Relaxed structures from a DFT study of Si2Cl6 adsorbed on Si0.5Ge0.5(100)-(2×1), with one Cl on each dimer atom

They can include metastable forms and reference structures, such as a clean host or a free molecule. Learned potentials proposed many of the starting structures, and made any amorphous part.

A slab (Cl14Ge28H16Si30), relaxed in r2SCAN+rVV10 with the first 32 atoms held:
88
Lattice="11.0667 0 0 0 11.0667 0 0 0 32" pbc="T T F"
H 3.596 0.844 5.008
H 9.13 0.837 5.006
H 4.705 1.918 5.013
H 10.255 1.961 5.027
H 0.814 3.579 5.035
H 6.37 3.603 5.013
H 1.926 4.693 5.019
H 7.489 4.716 5.039
H 9.122 6.337 5.039
H 3.593 6.367 5
H 4.722 7.495 5.027
H 10.248 7.492 5.04
H 0.82 9.111 5.042
H 6.348 9.117 5.04
H 1.931 10.231 5.012
H 7.464 10.232 5.009
Ge 2.767 0 5.954
Ge 8.3 0 5.954
Si 0 2.767 5.954
Ge 5.533 2.767 5.954
Ge 2.767 5.533 5.954
Si 8.3 5.533 5.954
Si 0 8.3 5.954
Si 5.533 8.3 5.954
Si 1.383 1.383 7.337
Ge 6.917 1.383 7.337
Si 4.15 4.15 7.337
Ge 9.683 4.15 7.337
Si 1.383 6.917 7.337
Si 6.917 6.917 7.337
Ge 4.15 9.683 7.337
Ge 9.683 9.683 7.337
Si 2.725 2.804 8.669
Si 0.047 5.513 8.696
Ge 5.536 5.533 8.718
Ge 2.753 8.28 8.733
Si 8.258 8.301 8.683
Si 5.545 11.048 8.709
Ge 0.001 0.044 8.758
Ge 8.331 2.742 8.777
Ge 4.114 1.381 9.988
Ge 9.661 6.895 9.986
Si 1.364 4.127 10.122
Si 6.936 4.159 10.059
Si 1.404 9.702 10.057
Si 9.713 1.403 10.215
Ge 4.159 6.923 10.208
Ge 6.902 9.666 10.155
Ge 5.538 2.771 11.369
Si 8.281 5.534 11.369
Ge 11.06 8.319 11.36
Si 2.77 11.055 11.378
Si 0.032 2.769 11.568
Ge 2.724 5.493 11.592
Si 5.532 8.309 11.626
Ge 8.334 11.065 11.61
Si 1.433 1.297 12.823
Si 6.964 6.841 12.828
Ge 6.832 1.415 12.934
Ge 4.217 4.098 12.929
Ge 9.651 4.23 12.87
Ge 1.291 6.965 12.926
Si 9.776 9.632 12.876
Si 4.102 9.768 12.855
Si 5.011 0.448 14.137
Ge 3.266 2.185 14.112
Ge 7.755 3.329 14.139
Si 6.032 5.099 14.118
Ge 8.803 7.787 14.053
Ge 2.243 8.883 14.101
Si 0.474 10.611 14.076
Si 10.538 6.045 14.155
Cl 11.024 0.074 15.984
Cl 5.539 5.646 16.025
Cl 8.155 8.406 16.023
Cl 2.705 2.695 16.136
Cl 10.977 5.572 16.095
Cl 5.485 11.015 16.064
Cl 8.258 2.853 16.189
Cl 2.743 8.405 16.153
Cl 8.433 10.849 18.629
Cl 8.117 5.825 18.728
Cl 5.771 8.189 18.683
Cl 10.795 8.501 18.668
Si 7.449 7.522 19.629
Si 9.119 9.19 19.593
Cl 9.587 9.698 21.506
Cl 6.974 7.095 21.56

A slab (Cl14Ge28H16Si30), relaxed in r2SCAN+rVV10 with the first 32 atoms held:
88
Lattice="11.0667 0 0 0 11.0667 0 0 0 32" pbc="T T F"
H 3.596 0.844 5.008
H 9.13 0.837 5.006
H 4.705 1.918 5.013
H 10.255 1.961 5.027
H 0.814 3.579 5.035
H 6.37 3.603 5.013
H 1.926 4.693 5.019
H 7.489 4.716 5.039
H 9.122 6.337 5.039
H 3.593 6.367 5
H 4.722 7.495 5.027
H 10.248 7.492 5.04
H 0.82 9.111 5.042
H 6.348 9.117 5.04
H 1.931 10.231 5.012
H 7.464 10.232 5.009
Ge 2.767 0 5.954
Ge 8.3 0 5.954
Si 0 2.767 5.954
Ge 5.533 2.767 5.954
Ge 2.767 5.533 5.954
Si 8.3 5.533 5.954
Si 0 8.3 5.954
Si 5.533 8.3 5.954
Si 1.383 1.383 7.337
Ge 6.917 1.383 7.337
Si 4.15 4.15 7.337
Ge 9.683 4.15 7.337
Si 1.383 6.917 7.337
Si 6.917 6.917 7.337
Ge 4.15 9.683 7.337
Ge 9.683 9.683 7.337
Si 2.724 2.805 8.667
Si 0.047 5.514 8.695
Ge 5.536 5.533 8.717
Ge 2.752 8.282 8.736
Si 8.258 8.302 8.681
Si 5.546 11.047 8.708
Ge 0.002 0.043 8.758
Ge 8.332 2.742 8.779
Ge 4.112 1.381 9.983
Ge 9.662 6.899 9.983
Si 1.365 4.126 10.119
Si 6.938 4.163 10.059
Si 1.399 9.702 10.063
Si 9.715 1.4 10.216
Ge 4.162 6.924 10.208
Ge 6.904 9.666 10.155
Ge 5.537 2.77 11.361
Si 8.285 5.542 11.367
Ge 11.051 8.321 11.368
Si 2.77 11.058 11.377
Si 0.035 2.767 11.565
Ge 2.726 5.493 11.587
Si 5.537 8.309 11.627
Ge 8.336 11.06 11.613
Si 1.434 1.299 12.825
Si 6.973 6.848 12.834
Si 4.104 9.77 12.849
Ge 6.831 1.415 12.924
Ge 4.217 4.095 12.921
Ge 9.654 4.231 12.859
Ge 1.294 6.963 12.92
Si 9.769 9.629 12.899
Si 5.014 0.449 14.131
Ge 3.27 2.186 14.112
Ge 7.762 3.325 14.124
Si 6.037 5.095 14.099
Ge 8.809 7.778 14.091
Ge 2.245 8.883 14.089
Si 0.479 10.61 14.078
Si 10.547 6.037 14.151
Cl 11.058 0.067 15.996
Cl 5.517 5.678 15.991
Cl 2.734 2.707 16.142
Cl 11.004 5.542 16.083
Cl 8.239 8.295 16.113
Cl 2.75 8.406 16.134
Cl 5.495 11.013 16.057
Cl 8.291 2.834 16.159
Cl 2.954 5.673 18.574
Cl 5.26 8.059 18.75
Cl 5.619 3.047 18.754
Cl 7.932 5.442 18.83
Si 4.548 6.368 19.634
Si 6.243 4.73 19.71
Cl 3.937 6.817 21.521
Cl 6.653 4.278 21.651

A slab (Cl14Ge28H16Si30), relaxed in r2SCAN+rVV10 with the first 32 atoms held:
88
Lattice="11.0667 0 0 0 11.0667 0 0 0 32" pbc="T T F"
H 3.596 0.844 5.008
H 9.13 0.837 5.006
H 4.705 1.918 5.013
H 10.255 1.961 5.027
H 0.814 3.579 5.035
H 6.37 3.603 5.013
H 1.926 4.693 5.019
H 7.489 4.716 5.039
H 9.122 6.337 5.039
H 3.593 6.367 5
H 4.722 7.495 5.027
H 10.248 7.492 5.04
H 0.82 9.111 5.042
H 6.348 9.117 5.04
H 1.931 10.231 5.012
H 7.464 10.232 5.009
Ge 2.767 0 5.954
Ge 8.3 0 5.954
Si 0 2.767 5.954
Ge 5.533 2.767 5.954
Ge 2.767 5.533 5.954
Si 8.3 5.533 5.954
Si 0 8.3 5.954
Si 5.533 8.3 5.954
Si 1.383 1.383 7.337
Ge 6.917 1.383 7.337
Si 4.15 4.15 7.337
Ge 9.683 4.15 7.337
Si 1.383 6.917 7.337
Si 6.917 6.917 7.337
Ge 4.15 9.683 7.337
Ge 9.683 9.683 7.337
Si 2.725 2.805 8.668
Si 0.047 5.514 8.698
Ge 5.537 5.532 8.718
Ge 2.753 8.28 8.735
Si 8.259 8.301 8.682
Si 5.546 11.048 8.71
Ge 0.001 0.043 8.757
Ge 8.331 2.743 8.78
Ge 4.115 1.384 9.986
Ge 9.66 6.897 9.988
Si 1.366 4.126 10.121
Si 6.937 4.163 10.062
Si 1.4 9.701 10.06
Si 9.714 1.401 10.216
Ge 4.162 6.922 10.209
Ge 6.905 9.665 10.156
Ge 5.538 2.774 11.37
Si 8.281 5.539 11.375
Ge 11.054 8.321 11.368
Si 2.77 11.056 11.373
Si 0.034 2.767 11.566
Ge 2.728 5.491 11.592
Si 5.537 8.306 11.628
Ge 8.338 11.061 11.614
Si 1.435 1.295 12.821
Si 6.969 6.846 12.845
Si 4.104 9.768 12.844
Ge 6.834 1.415 12.929
Ge 4.219 4.099 12.935
Ge 9.653 4.229 12.865
Ge 1.294 6.963 12.922
Si 9.773 9.628 12.896
Si 5.016 0.443 14.129
Ge 3.27 2.179 14.109
Ge 7.761 3.326 14.136
Si 6.039 5.096 14.126
Ge 8.809 7.781 14.088
Ge 2.251 8.88 14.092
Si 0.482 10.608 14.078
Si 10.546 6.038 14.152
Cl 11.049 0.084 15.991
Cl 5.555 5.626 16.042
Cl 2.712 2.669 16.14
Cl 11.002 5.541 16.083
Cl 8.233 8.32 16.103
Cl 2.788 8.398 16.131
Cl 5.494 11.003 16.052
Cl 8.273 2.852 16.182
Cl 2.796 5.346 18.402
Cl 11.003 8.617 18.544
Cl 3.738 8.241 19.728
Cl 10.164 5.677 19.845
Si 2.532 6.619 19.967
Si 0.305 7.303 20.048
Cl 3.004 5.663 21.699
Cl 11.019 8.206 21.837
